Relaxed point defects in Sb2S3 (Pnma)

Each is one defect in a periodic cell, named by the atoms that it adds and removes. Nearby atoms may have rearranged, and its site needn't be the most stable one. Unless it was free, the lattice is the bulk crystal's, which may come from another functional.

One S vacancy (S35Sb24), relaxed in HSE06+D3(BJ):
59
Lattice="0 0 10.9717 11.0382 0 0 0 11.3857 0" pbc="T T T"
Sb 7.186 2.843 0.379
Sb 7.214 6.642 0.364
Sb 7.186 10.44 0.379
S 1.385 2.837 0.644
S 1.385 10.446 0.644
S 1.477 6.642 0.776
S 4.949 6.642 1.329
S 4.942 2.858 1.376
S 4.942 10.425 1.376
Sb 0.256 0.949 1.858
Sb 0.31 4.733 1.94
Sb 0.31 8.551 1.94
S 7.832 0.949 2.076
S 7.835 4.76 2.081
S 7.835 8.523 2.081
S 2.275 0.949 3.356
S 2.305 4.668 3.48
S 2.305 8.616 3.48
Sb 5.845 0.949 3.599
Sb 5.828 4.738 3.578
Sb 5.828 8.545 3.578
S 10.405 2.869 4.059
S 10.476 6.642 4.127
S 10.405 10.414 4.059
S 6.946 2.861 4.807
S 6.918 6.642 4.839
S 6.946 10.422 4.807
Sb 1.589 2.801 5.056
Sb 1.589 10.482 5.056
Sb 1.635 6.642 5.229
Sb 9.327 4.739 5.863
Sb 9.327 8.544 5.863
Sb 9.63 0.949 5.995
S 4.162 0.949 6.104
S 4.117 4.733 6.146
S 4.117 8.551 6.146
S 0.55 4.749 6.864
S 0.55 8.534 6.864
Sb 5.229 2.841 7.38
Sb 5.209 6.642 7.386
Sb 5.229 10.442 7.38
S 8.725 2.829 7.573
S 8.733 6.642 7.599
S 8.725 10.455 7.573
S 3.22 2.83 8.87
S 3.202 6.642 8.873
S 3.22 10.453 8.87
Sb 10.707 2.809 9.055
Sb 10.756 6.642 9.052
Sb 10.707 10.474 9.055
S 6.099 0.949 9.604
S 6.096 4.745 9.577
S 6.096 8.539 9.577
S 9.587 0.949 10.318
S 9.69 4.732 10.309
S 9.69 8.552 10.309
Sb 3.838 0.949 10.578
Sb 3.854 4.747 10.585
Sb 3.854 8.536 10.585
